Relaxed surfaces of SnPt3 (Pm-3m)

Miller indices refer to the conventional cell with roughly a = 4.0 Å. A slab's termination, or an adsorbate's site, needn't be the most stable one. Unless it was free, the lattice is the bulk crystal's, which may come from another functional.

A (111) slab with H added as an adsorbate (HPt36Sn12), relaxed in r2SCAN with the first 24 atoms held:
49
Lattice="8.5389 4.9299 0 0 9.8599 0 0 0 21.252" pbc="T T F"
Sn 0 0 5.738
Sn 2.846 4.93 5.738
Sn 5.693 9.86 5.738
Pt 1.413 2.471 5.945
Pt 4.279 2.471 5.945
Pt 0 4.919 5.945
Pt 5.693 4.919 5.945
Pt 1.433 7.401 5.945
Pt 4.26 7.401 5.945
Pt 7.126 7.401 5.945
Pt 2.846 9.849 5.945
Pt 7.106 12.33 5.945
Pt 1.421 0.82 8.232
Sn 0 3.287 8.174
Pt 2.846 3.29 8.232
Sn 5.693 3.287 8.174
Pt 1.426 5.75 8.232
Pt 4.267 5.75 8.232
Pt 7.118 5.75 8.232
Pt 0 8.219 8.232
Sn 2.846 8.217 8.174
Pt 5.693 8.219 8.232
Pt 4.272 10.68 8.232
Pt 7.113 10.68 8.232
Pt 0 1.641 10.519
Pt 1.416 4.117 10.527
Pt 4.267 4.109 10.519
Pt 2.835 6.575 10.527
Pt 1.419 9.028 10.527
Pt 4.272 9.039 10.519
Pt 7.123 9.047 10.527
Pt 5.704 11.505 10.527
Pt 7.12 13.957 10.527
Sn 2.846 1.643 10.56
Sn 0 6.573 10.585
Sn 5.693 6.573 10.56
Pt 1.442 2.469 12.808
Pt 5.705 4.944 12.808
Pt 4.275 7.377 12.808
Pt 7.097 7.399 12.808
Pt 2.834 9.874 12.808
Pt 4.264 12.307 12.808
Pt 0 4.932 12.868
Pt 1.421 7.394 12.868
Pt 7.118 12.324 12.868
Sn 0 0.041 12.962
Sn 2.881 4.91 12.962
Sn 5.658 9.84 12.962
H 0 6.573 13.789

A (111) slab with H added as an adsorbate (HPt36Sn12), relaxed in r2SCAN with the first 24 atoms held:
49
Lattice="8.5389 4.9299 0 0 9.8599 0 0 0 21.252" pbc="T T F"
Sn 0 0 5.738
Sn 2.846 4.93 5.738
Sn 5.693 9.86 5.738
Pt 1.413 2.471 5.945
Pt 4.279 2.471 5.945
Pt 0 4.919 5.945
Pt 5.693 4.919 5.945
Pt 1.433 7.401 5.945
Pt 4.26 7.401 5.945
Pt 7.126 7.401 5.945
Pt 2.846 9.849 5.945
Pt 7.106 12.33 5.945
Pt 1.421 0.82 8.232
Sn 0 3.287 8.174
Pt 2.846 3.29 8.232
Sn 5.693 3.287 8.174
Pt 1.426 5.75 8.232
Pt 4.267 5.75 8.232
Pt 7.118 5.75 8.232
Pt 0 8.219 8.232
Sn 2.846 8.217 8.174
Pt 5.693 8.219 8.232
Pt 4.272 10.68 8.232
Pt 7.113 10.68 8.232
Pt 1.387 4.094 10.52
Pt 4.248 4.094 10.52
Pt 2.831 6.563 10.521
Pt 1.411 9.042 10.516
Pt 4.251 9.043 10.516
Pt 5.697 11.493 10.516
Pt 7.106 13.96 10.518
Sn 2.823 1.639 10.563
Sn 5.673 6.563 10.56
Pt 8.483 6.562 10.558
Pt 7.072 8.991 10.56
Sn 8.523 11.487 10.563
Pt 1.435 2.451 12.815
Pt 5.659 4.932 12.788
Pt 1.41 7.381 12.803
Pt 4.266 7.388 12.789
Pt 2.854 9.87 12.811
Pt 8.516 9.879 12.816
Pt 4.256 12.309 12.803
Pt 7.134 12.343 12.812
Pt 7.1 7.378 12.949
Sn 2.817 4.917 12.978
Sn 0.031 9.847 12.972
Sn 5.695 9.894 12.97
H 6.669 7.171 14.44

A (111) slab with S added as an adsorbate (Pt36SSn12), relaxed in r2SCAN with the first 24 atoms held:
49
Lattice="8.5389 4.9299 0 0 9.8599 0 0 0 21.252" pbc="T T F"
Sn 0 0 5.738
Sn 2.846 4.93 5.738
Sn 5.693 9.86 5.738
Pt 1.413 2.471 5.945
Pt 4.279 2.471 5.945
Pt 0 4.919 5.945
Pt 5.693 4.919 5.945
Pt 1.433 7.401 5.945
Pt 4.26 7.401 5.945
Pt 7.126 7.401 5.945
Pt 2.846 9.849 5.945
Pt 7.106 12.33 5.945
Pt 1.421 0.82 8.232
Sn 0 3.287 8.174
Pt 2.846 3.29 8.232
Sn 5.693 3.287 8.174
Pt 1.426 5.75 8.232
Pt 4.267 5.75 8.232
Pt 7.118 5.75 8.232
Pt 0 8.219 8.232
Sn 2.846 8.217 8.174
Pt 5.693 8.219 8.232
Pt 4.272 10.68 8.232
Pt 7.113 10.68 8.232
Pt 0 1.645 10.525
Pt 1.406 4.129 10.53
Pt 4.271 4.108 10.525
Pt 2.82 6.578 10.53
Pt 1.414 9.014 10.53
Pt 4.268 9.038 10.525
Pt 7.133 9.059 10.53
Pt 5.719 11.508 10.53
Pt 7.125 13.943 10.53
Sn 2.846 1.643 10.564
Sn 0 6.573 10.577
Sn 5.693 6.573 10.564
Pt 1.464 2.52 12.815
Pt 5.76 4.938 12.815
Pt 4.243 7.332 12.815
Pt 7.075 7.45 12.815
Pt 2.779 9.868 12.815
Pt 4.296 12.262 12.815
Sn 0 0.126 12.943
Pt 0 4.922 12.901
Sn 2.956 4.867 12.943
Pt 1.43 7.399 12.901
Sn 5.583 9.797 12.943
Pt 7.109 12.329 12.901
S 0 6.573 14.552

A (111) slab with S added as an adsorbate (Pt36SSn12), relaxed in r2SCAN with the first 24 atoms held:
49
Lattice="8.5389 4.9299 0 0 9.8599 0 0 0 21.252" pbc="T T F"
Sn 0 0 5.738
Sn 2.846 4.93 5.738
Sn 5.693 9.86 5.738
Pt 1.413 2.471 5.945
Pt 4.279 2.471 5.945
Pt 0 4.919 5.945
Pt 5.693 4.919 5.945
Pt 1.433 7.401 5.945
Pt 4.26 7.401 5.945
Pt 7.126 7.401 5.945
Pt 2.846 9.849 5.945
Pt 7.106 12.33 5.945
Pt 1.421 0.82 8.232
Sn 0 3.287 8.174
Pt 2.846 3.29 8.232
Sn 5.693 3.287 8.174
Pt 1.426 5.75 8.232
Pt 4.267 5.75 8.232
Pt 7.118 5.75 8.232
Pt 0 8.219 8.232
Sn 2.846 8.217 8.174
Pt 5.693 8.219 8.232
Pt 4.272 10.68 8.232
Pt 7.113 10.68 8.232
Pt 0 1.671 10.483
Pt 1.443 4.116 10.505
Pt 4.301 4.109 10.513
Pt 2.829 6.555 10.542
Pt 4.238 9.039 10.513
Pt 7.096 9.046 10.505
Pt 5.71 11.485 10.542
Sn 0 6.595 10.589
Sn 5.702 6.556 10.551
Pt 1.376 9.017 10.592
Sn 2.837 11.486 10.551
Pt 7.163 13.947 10.592
Pt 1.431 2.499 12.802
Pt 4.199 2.45 12.79
Pt 0 4.905 12.757
Pt 5.746 4.936 12.811
Pt 4.339 7.38 12.79
Pt 7.108 7.429 12.802
Pt 2.793 9.866 12.811
Pt 1.591 7.229 12.893
Pt 6.948 12.159 12.893
Sn 2.93 4.862 13.016
Sn 5.609 9.792 13.016
Sn 0 0.19 13.077
S 0 7.874 14.456
